Relaxed structures from a DFT study of the Σ35 (513)[11-2] symmetric tilt grain boundary in rock-salt TaC

They can include metastable forms and reference structures, such as a clean host or a free molecule. Learned potentials proposed many of the starting structures, and made any amorphous part.

One form of the boundary (32 C and 32 Ta atoms), relaxed in r2SCAN:
64
Lattice="5.4647 0 0 -0.9108 5.3882 0 0 0 24.6122" pbc="T T T"
C 4.993 1.341 0.183
Ta 0.434 3.328 0.648
C 1.365 5.34 0.947
Ta 3.176 1.975 1.274
C 4.09 3.951 1.711
Ta 0.405 0.556 2.139
C 1.364 2.557 2.44
Ta 2.315 4.611 2.797
C 4.096 1.174 3.229
Ta -0.475 3.153 3.564
C 0.396 5.202 3.952
Ta 2.272 1.748 4.164
C 3.312 3.846 4.826
C 0.504 2.386 5.611
Ta 1.358 4.324 5.585
Ta 5.112 0.403 5.882
C 3.285 3.676 6.336
Ta 2.283 1.741 7.036
C 0.392 5.158 7.24
Ta -0.475 3.117 7.607
C 4.147 1.104 7.901
Ta 2.292 4.544 8.375
C 1.367 2.52 8.763
Ta 0.425 0.499 9.052
C 4.09 3.908 9.475
Ta 3.209 1.911 9.898
C 1.364 5.289 10.239
Ta 0.449 3.268 10.556
C 5.009 1.282 11.001
Ta 3.206 4.675 11.397
C 2.295 2.661 11.734
Ta 1.349 0.666 12.116
C -0.439 4.047 12.489
Ta 4.12 2.06 12.954
C 3.189 0.048 13.253
Ta 1.378 3.413 13.58
C 0.464 1.437 14.018
Ta 4.149 4.833 14.445
C 3.19 2.831 14.746
Ta 2.239 0.777 15.103
C 0.457 4.214 15.535
Ta 5.029 2.235 15.87
C 4.158 0.186 16.258
Ta 2.282 3.64 16.47
C 1.242 1.542 17.132
Ta 3.196 1.064 17.891
C 4.049 3.002 17.917
Ta -0.558 4.985 18.188
C 1.268 1.713 18.642
Ta 2.271 3.647 19.343
C 4.162 0.23 19.546
Ta 5.029 2.271 19.913
C 0.407 4.284 20.207
Ta 2.262 0.844 20.682
C 3.187 2.869 21.069
Ta 4.129 4.889 21.358
C 0.464 1.481 21.781
Ta 1.345 3.478 22.204
C 3.189 0.099 22.545
Ta 4.105 2.121 22.862
C -0.455 4.106 23.307
Ta 1.347 0.713 23.703
C 2.259 2.728 24.04
Ta 3.205 4.722 24.422

One form of the boundary (32 C and 32 Ta atoms), relaxed in r2SCAN:
64
Lattice="5.4647 0 0 -0.9108 5.3882 0 0 0 24.8047" pbc="T T T"
C -0.137 1.27 0.214
Ta 0.78 3.255 0.648
C 1.66 5.287 0.956
Ta 3.54 1.882 1.324
C 4.399 3.897 1.723
Ta 0.744 0.493 2.153
C 1.681 2.507 2.469
Ta 2.566 4.535 2.824
C 4.419 1.114 3.271
Ta -0.213 3.119 3.68
C 0.775 5.122 3.991
Ta 2.579 1.793 4.226
C 3.504 3.728 4.741
Ta 5.37 0.305 5.151
C 0.715 2.393 5.527
Ta 1.734 4.332 5.712
C 3.718 0.559 6.689
Ta 1.847 1.686 7.159
C 0.049 5.178 7.19
Ta 4.784 3.307 7.781
C 3.847 1.241 7.961
Ta 1.965 4.619 8.559
C 1.009 2.592 8.883
Ta 0.139 0.547 9.237
C 3.802 3.953 9.569
Ta 2.859 1.997 9.97
C 1.053 5.353 10.378
Ta 0.123 3.324 10.704
C 4.673 1.355 11.109
Ta 2.9 4.732 11.48
C 1.957 2.729 11.856
Ta 1.048 0.722 12.227
C 4.691 4.119 12.617
Ta 3.774 2.133 13.051
C 2.894 0.101 13.358
Ta 1.014 3.506 13.727
C 0.155 1.491 14.125
Ta 3.81 4.895 14.555
C 2.872 2.881 14.871
Ta 1.988 0.853 15.227
C 0.134 4.274 15.673
Ta 4.767 2.269 16.082
C 3.779 0.266 16.394
Ta 1.975 3.595 16.628
C 1.05 1.66 17.143
Ta -0.816 5.083 17.553
C 3.839 2.996 17.929
Ta 2.82 1.056 18.114
C 0.836 4.829 19.091
C 4.505 0.21 19.593
Ta 2.707 3.702 19.561
Ta -0.23 2.081 20.184
C 0.707 4.147 20.363
Ta 2.589 0.769 20.961
C 3.545 2.796 21.285
Ta 4.415 4.841 21.64
C 0.752 1.436 21.972
Ta 1.694 3.391 22.372
C 3.501 0.036 22.78
Ta 4.431 2.064 23.107
C -0.119 4.033 23.511
Ta 1.654 0.657 23.882
C 2.597 2.659 24.258
Ta 3.505 4.666 24.629

One form of the boundary (66 C and 66 Ta atoms), relaxed in r2SCAN:
132
Lattice="5.4647 0 0 -1.8216 10.7764 0 0 0 26.058" pbc="T T T"
C 4.089 0.658 0.387
C 3.2 6.037 0.364
Ta -0.427 2.666 0.764
Ta -1.358 8.044 0.765
C -0.467 10.057 1.121
C 0.452 4.654 1.155
Ta 1.397 6.615 1.495
Ta 2.299 1.276 1.58
C 3.181 3.272 1.898
C 2.267 8.663 1.86
Ta 4.047 5.268 2.215
Ta 3.19 10.648 2.32
C -0.46 7.274 2.62
C 0.479 1.899 2.659
Ta 0.469 9.32 2.962
Ta 1.365 3.891 3.195
C 3.185 0.505 3.437
C 2.277 5.859 3.435
Ta 4.156 2.473 3.823
Ta 3.109 7.85 3.808
C -0.467 4.523 4.135
C -1.376 9.88 4.117
Ta 0.429 6.576 4.355
Ta 1.385 1.201 4.554
C 1.356 8.445 4.916
C 2.345 3.118 5.036
Ta 3.365 5.043 5.235
Ta 2.207 10.389 5.247
C 4.967 1.715 5.622
C 4.018 7.108 5.628
Ta -0.468 9.048 5.815
C 2.37 0.242 6.541
Ta 3.402 2.423 6.871
C 4.148 4.417 7.25
Ta 0.431 0.902 7.261
Ta -0.423 6.324 7.284
C 3.257 9.78 7.307
Ta 2.313 7.861 7.766
C 2.406 0.488 8.034
C 1.4 5.785 8.086
Ta 0.406 3.85 8.636
Ta -0.459 9.192 8.703
C 4.967 1.838 8.889
C 4.045 7.191 8.892
Ta 3.044 5.166 9.25
Ta 2.26 10.599 9.317
C 2.251 3.205 9.612
C 1.417 8.566 9.588
Ta 1.406 1.264 10.017
Ta 0.46 6.632 10.085
C -0.455 4.558 10.378
C -1.357 9.972 10.435
Ta 4.047 2.571 10.699
Ta 3.171 7.953 10.751
C 3.188 0.581 11.15
C 2.278 5.955 11.151
Ta 0.491 9.347 11.528
Ta 1.376 3.971 11.596
C 0.451 1.969 11.89
C -0.475 7.362 11.941
Ta 4.115 5.325 12.24
Ta 3.2 10.732 12.25
C 3.188 3.352 12.659
C 2.272 8.741 12.684
Ta 2.3 1.341 13.007
Ta 1.387 6.734 13.024
C 0.444 4.739 13.393
C -0.446 10.118 13.416
Ta 5.001 2.733 13.794
Ta 4.07 8.11 13.793
C 4.11 0.719 14.15
C 3.191 6.122 14.184
Ta 2.246 4.162 14.524
Ta 1.344 9.501 14.609
C 1.376 2.113 14.889
C 0.462 7.504 14.927
Ta -0.404 5.509 15.244
Ta 0.453 0.129 15.349
C 4.103 3.502 15.649
C 3.164 8.877 15.688
Ta 3.174 1.457 15.991
Ta 2.278 6.885 16.224
C 1.366 4.917 16.464
C 0.458 10.271 16.466
Ta 0.534 2.927 16.837
Ta -0.513 8.303 16.852
C 5.019 0.897 17.146
C 4.11 6.253 17.164
Ta 3.214 4.201 17.384
Ta 2.258 9.575 17.583
C 2.287 2.331 17.945
C 1.298 7.659 18.065
Ta 1.436 0.388 18.276
Ta 0.278 5.733 18.264
C -0.375 3.669 18.657
C -1.323 9.062 18.651
Ta 4.111 1.729 18.844
C 1.273 10.535 19.57
Ta 0.241 8.353 19.9
C 0.386 0.996 20.336
Ta 4.066 4.452 20.313
C -0.504 6.36 20.279
Ta 3.213 9.875 20.29
Ta 1.331 2.916 20.795
C 2.243 4.991 21.115
C 1.237 10.288 21.063
Ta 4.102 1.585 21.732
Ta 3.237 6.926 21.665
C -0.402 3.586 21.921
C -1.324 8.938 21.918
Ta 1.384 0.177 22.346
Ta 0.6 5.611 22.279
C 2.226 2.211 22.617
C 1.392 7.572 22.641
Ta 2.237 9.512 23.046
Ta 3.183 4.144 23.114
C 4.099 6.218 23.406
C 5 0.804 23.464
Ta -0.404 8.205 23.728
Ta 0.472 2.823 23.78
C 1.365 4.822 24.18
C 0.455 10.195 24.179
Ta 3.152 1.43 24.557
Ta 2.267 6.806 24.625
C 3.192 8.808 24.919
C 4.118 3.414 24.97
Ta 0.443 0.044 25.279
Ta -0.471 5.451 25.269
C 1.371 2.035 25.713
C 0.456 7.425 25.688
Ta 1.343 9.435 26.036
Ta 2.256 4.042 26.053

One form of the boundary (32 C and 32 Ta atoms), relaxed in r2SCAN:
64
Lattice="5.4647 0 0 -0.9108 5.3882 0 0 0 25.6632" pbc="T T T"
C 4.6 0.132 0.194
Ta 0.103 2.112 0.587
C 0.961 4.133 0.975
Ta 2.811 0.727 1.367
C 3.701 2.734 1.719
Ta 4.568 4.75 2.051
C 0.975 1.357 2.49
Ta 1.812 3.39 2.945
C 2.772 5.358 3.291
Ta 4.599 2.007 3.574
C 0.064 4.005 3.976
Ta 1.818 0.604 4.214
C 2.595 2.595 4.867
Ta 3.786 4.463 4.983
C 3.761 2.22 5.583
Ta -0.094 1.442 6.729
C 3.597 4.964 7.048
Ta 2.76 2.944 7.419
C 1.756 0.954 7.727
Ta -0.059 4.425 8.244
C 4.476 2.335 8.493
Ta 3.474 0.334 8.859
C 1.765 3.717 9.261
Ta 0.819 1.77 9.656
C 4.51 5.101 10.018
Ta 3.571 3.1 10.376
C 2.656 1.115 10.788
Ta 0.888 4.472 11.188
C -0.077 2.493 11.55
Ta 4.521 0.474 11.882
C 2.674 3.878 12.295
Ta 1.756 1.882 12.692
C -0.046 5.256 13.026
Ta 4.451 3.277 13.418
C 3.592 1.255 13.807
Ta 1.743 4.661 14.198
C 0.853 2.655 14.55
Ta -0.014 0.638 14.883
C 3.579 4.031 15.321
Ta 2.742 1.998 15.776
C 1.782 0.031 16.122
Ta -0.045 3.381 16.406
C 4.49 1.383 16.807
Ta 2.736 4.784 17.046
C 1.959 2.794 17.698
Ta 0.768 0.925 17.815
C 0.793 3.168 18.415
Ta 4.648 3.947 19.561
C 0.957 0.424 19.879
Ta 1.794 2.444 20.251
C 2.798 4.434 20.559
Ta 4.613 0.964 21.075
C 0.078 3.053 21.325
Ta 1.079 5.054 21.69
C 2.789 1.672 22.092
Ta 3.735 3.618 22.488
C 0.044 0.287 22.85
Ta 0.983 2.289 23.208
C 1.898 4.273 23.619
Ta 3.666 0.916 24.02
C 4.63 2.895 24.381
Ta 0.033 4.914 24.714
C 1.879 1.51 25.126
Ta 2.798 3.506 25.524

The cleaved cell (32 C and 32 Ta atoms, net moment 0.5 μB), relaxed in r2SCAN with forces of up to 0.11 eV/Å left:
64
Lattice="5.4647 0 0 -0.9108 5.3882 0 0 0 37.6122" pbc="T T F"
Ta 1.357 4.223 6.968
C 0.522 2.367 7.126
Ta 5.026 0.445 7.659
C 3.151 3.783 7.786
Ta 2.235 1.815 8.337
C 0.442 5.133 8.599
Ta 4.879 3.176 8.961
C 4.121 1.133 9.368
Ta 2.252 4.546 9.803
C 1.375 2.506 10.142
Ta 0.478 0.487 10.497
C 4.091 3.909 10.897
Ta 3.245 1.886 11.273
C 1.359 5.293 11.675
Ta 0.47 3.274 11.994
C 5.023 1.282 12.412
Ta 3.197 4.672 12.812
C 2.307 2.662 13.15
Ta 1.347 0.686 13.541
C -0.433 4.044 13.894
Ta 4.108 2.053 14.362
C 3.19 0.047 14.665
Ta 1.381 3.414 15.013
C 0.465 1.44 15.431
Ta 4.168 4.827 15.848
C 3.197 2.829 16.167
Ta 2.248 0.773 16.522
C 0.463 4.215 16.958
Ta 5.042 2.229 17.278
C 4.164 0.187 17.67
Ta 2.291 3.645 17.886
C 1.249 1.541 18.543
Ta 3.207 1.07 19.31
C 4.058 3.008 19.338
Ta -0.549 4.995 19.618
C 1.277 1.727 20.052
Ta 2.279 3.656 20.759
C 4.171 0.238 20.966
Ta 5.054 2.274 21.338
C 0.417 4.291 21.631
Ta 2.273 0.857 22.087
C 3.199 2.878 22.493
Ta 4.135 4.896 22.777
C 0.465 1.495 23.203
Ta 1.356 3.495 23.634
C 3.199 0.108 23.967
Ta 4.103 2.132 24.305
C -0.446 4.119 24.731
Ta 1.332 0.734 25.081
C 2.281 2.737 25.445
Ta 3.223 4.728 25.894
C 5.015 1.353 26.223
Ta 0.511 3.335 26.662
C 1.369 5.348 26.977
Ta 3.18 1.953 27.277
C 4.108 3.974 27.764
Ta 0.4 0.603 28.171
C 1.378 2.562 28.528
Ta 2.287 4.529 29.04
C 4.062 1.201 29.212
Ta -0.532 3.327 29.557
C 0.514 5.221 29.96
Ta 2.366 1.751 30.152
C 3.238 3.56 30.644

The cleaved cell (32 C and 32 Ta atoms, net moment 0.5 μB), relaxed in r2SCAN with forces of up to 0.12 eV/Å left:
64
Lattice="5.4647 0 0 -0.9108 5.3882 0 0 0 37.6122" pbc="T T F"
C 3.231 4.491 6.92
Ta 1.26 4.125 7.368
C 0.498 2.292 7.619
Ta 5.126 0.446 8.13
C 3.194 3.705 8.179
Ta 2.224 1.846 8.907
C 0.491 5.12 9.073
Ta 4.892 3.129 9.549
C 4.104 1.122 9.874
Ta 2.248 4.551 10.288
C 1.372 2.514 10.653
Ta 0.467 0.486 11.014
C 4.084 3.908 11.42
Ta 3.223 1.877 11.802
C 1.365 5.274 12.178
Ta 0.479 3.246 12.496
C 5.017 1.264 12.922
Ta 3.207 4.659 13.313
C 2.304 2.644 13.664
Ta 1.348 0.65 14.061
C -0.43 4.028 14.415
Ta 4.11 2.045 14.867
C 3.19 0.031 15.181
Ta 1.388 3.393 15.521
C 0.463 1.424 15.941
Ta 4.154 4.819 16.37
C 3.197 2.815 16.68
Ta 2.239 0.754 17.047
C 0.471 4.192 17.455
Ta 5.043 2.218 17.788
C 4.154 0.172 18.175
Ta 2.294 3.627 18.411
C 1.251 1.502 19.064
Ta 3.219 1.051 19.83
C 4.073 2.994 19.86
Ta -0.514 4.963 20.221
C 1.29 1.743 20.556
Ta 2.303 3.641 21.289
C 4.188 0.225 21.494
Ta 5.054 2.253 21.86
C 0.427 4.28 22.168
Ta 2.293 0.857 22.612
C 3.205 2.861 23.029
Ta 4.135 4.882 23.322
C 0.485 1.474 23.743
Ta 1.349 3.494 24.134
C 3.206 0.099 24.495
Ta 4.108 2.118 24.829
C -0.436 4.108 25.255
Ta 1.378 0.715 25.646
C 2.271 2.731 25.983
Ta 3.246 4.71 26.39
C 5 1.345 26.763
Ta 0.472 3.312 27.169
C 1.369 5.337 27.512
Ta 3.151 1.982 27.861
C 4.116 3.96 28.29
Ta 0.322 0.612 28.71
C 1.345 2.573 29.056
Ta 2.233 4.643 29.327
C 4.053 1.222 29.871
Ta -0.443 3.272 29.999
C 0.52 5.193 30.536
Ta 2.26 1.663 30.692
